Relaxed structures: Fm-3m Ir(100) on Amm2 KNbO3(010)

6 cells of Ir(100) on 2 of KNbO3(010), with [001] along [100]; the film is strained by +3.5% and −0.8% in the plane and −0.8% along its normal. The learned potential PET-MAD placed the film on the substrate, for up to three pairs of terminations. DFT then relaxed up to 6 Å on each side of the interface, with the rest of the substrate held and the rest of the film rigid, and the same atoms of each slab alone.

The interface (Ir42K14Nb14O42), relaxed in r2SCAN+rVV10:
112
Lattice="3.9654 0 0 0 11.4028 0 0 0 46.08" pbc="T T F"
O 1.984 1.568 6.8
O 1.984 7.27 6.8
K 0.002 0.03 7.766
K 0.002 5.731 7.766
O 0 3.104 8.056
O 0 8.806 8.056
Nb 1.982 2.7 8.155
Nb 1.982 8.402 8.155
O 1.983 4.515 9.385
O 1.983 10.216 9.385
O 1.982 1.567 9.588
O 1.982 7.269 9.588
O 3.964 0.091 10.926
Nb 1.997 5.601 10.902
O 3.964 5.793 10.926
Nb 1.997 11.302 10.902
K 0.003 2.858 10.951
K 0.003 8.559 10.951
O 1.983 1.504 12.343
O 1.983 4.355 12.318
O 1.983 7.205 12.343
O 1.983 10.056 12.318
Nb 1.983 2.756 13.752
O 0 2.938 13.752
K 0 5.684 13.752
Nb 1.983 8.457 13.752
O 0 8.639 13.752
K 0 11.385 13.752
O 1.983 1.504 15.16
O 1.983 4.355 15.185
O 1.983 7.205 15.16
O 1.983 10.056 15.185
O 0 0.087 16.593
K 0 2.833 16.593
Nb 1.983 5.606 16.593
O 0 5.788 16.593
K 0 8.534 16.593
Nb 1.983 11.308 16.593
O 1.983 1.504 18.026
O 1.983 4.355 18.001
O 1.983 7.205 18.026
O 1.983 10.056 18.001
Nb 1.983 2.756 19.435
O 0 2.938 19.435
K 0 5.684 19.435
Nb 1.983 8.457 19.435
O 0 8.639 19.435
K 0 11.385 19.435
O 1.981 1.491 20.843
O 1.983 7.192 20.843
O 1.98 4.339 20.91
O 1.984 10.04 20.91
O 0 0.094 22.275
K 3.956 2.864 22.258
Nb 1.98 5.647 22.272
O 3.963 5.795 22.275
K 0.01 8.565 22.259
Nb 1.992 11.348 22.273
O 1.986 1.557 23.682
O 1.977 7.258 23.683
O 1.984 4.452 23.776
O 1.979 10.154 23.776
O 3.965 3.014 25.011
O 3.963 8.717 25.01
K 0.034 0.076 25.066
Nb 1.914 2.829 25.065
K 3.93 5.776 25.065
Nb 2.052 8.53 25.067
O 2.031 1.488 26.445
O 1.926 7.187 26.445
Ir 0.948 2.571 27.938
Ir 3.005 8.273 27.937
Ir 3.035 0.514 27.978
Ir 2.952 4.377 28.012
Ir 0.917 6.215 27.978
Ir 1.002 10.078 28.012
Ir 0.975 0.602 29.797
Ir 2.99 2.463 29.796
Ir 1.003 4.38 29.8
Ir 2.977 6.303 29.797
Ir 0.962 8.165 29.796
Ir 2.951 10.081 29.8
Ir 2.97 0.583 31.728
Ir 0.983 2.479 31.727
Ir 2.96 4.386 31.718
Ir 0.982 6.285 31.728
Ir 2.969 8.18 31.727
Ir 0.992 10.087 31.718
Ir 0.984 0.583 33.612
Ir 2.967 2.483 33.612
Ir 0.984 4.383 33.612
Ir 2.967 6.284 33.612
Ir 0.984 8.184 33.612
Ir 2.967 10.085 33.612
Ir 2.968 0.582 35.527
Ir 0.986 2.482 35.527
Ir 2.968 4.383 35.527
Ir 0.986 6.283 35.527
Ir 2.968 8.184 35.527
Ir 0.986 10.084 35.527
Ir 0.986 0.581 37.44
Ir 2.969 2.482 37.44
Ir 0.986 4.382 37.44
Ir 2.969 6.283 37.44
Ir 0.986 8.183 37.44
Ir 2.969 10.084 37.44
Ir 2.972 0.581 39.239
Ir 0.99 2.481 39.239
Ir 2.972 4.382 39.239
Ir 0.99 6.282 39.239
Ir 2.972 8.183 39.239
Ir 0.99 10.083 39.239

The strained slab of Fm-3m Ir(100) alone (Ir42), relaxed in r2SCAN+rVV10:
42
Lattice="3.9654 0 0 0 11.4028 0 0 0 25.6" pbc="T T F"
Ir 2.964 0.61 7.189
Ir 0.981 2.51 7.189
Ir 2.964 4.411 7.189
Ir 0.981 6.311 7.189
Ir 2.964 8.212 7.189
Ir 0.981 10.112 7.189
Ir 0.981 0.61 8.978
Ir 2.964 2.51 8.978
Ir 0.981 4.411 8.978
Ir 2.964 6.311 8.978
Ir 0.981 8.211 8.978
Ir 2.964 10.112 8.978
Ir 2.964 0.61 10.914
Ir 0.981 2.51 10.914
Ir 2.964 4.411 10.914
Ir 0.981 6.311 10.914
Ir 2.964 8.212 10.914
Ir 0.981 10.112 10.914
Ir 0.981 0.61 12.799
Ir 2.963 2.51 12.799
Ir 0.981 4.411 12.799
Ir 2.963 6.311 12.799
Ir 0.981 8.212 12.799
Ir 2.963 10.112 12.799
Ir 2.965 0.609 14.714
Ir 0.982 2.51 14.714
Ir 2.965 4.41 14.714
Ir 0.982 6.311 14.714
Ir 2.965 8.211 14.714
Ir 0.982 10.111 14.714
Ir 0.983 0.608 16.628
Ir 2.965 2.509 16.628
Ir 0.983 4.409 16.628
Ir 2.965 6.31 16.628
Ir 0.983 8.21 16.628
Ir 2.965 10.111 16.628
Ir 2.969 0.608 18.427
Ir 0.986 2.508 18.427
Ir 2.969 4.409 18.427
Ir 0.986 6.309 18.427
Ir 2.969 8.21 18.427
Ir 0.986 10.11 18.427
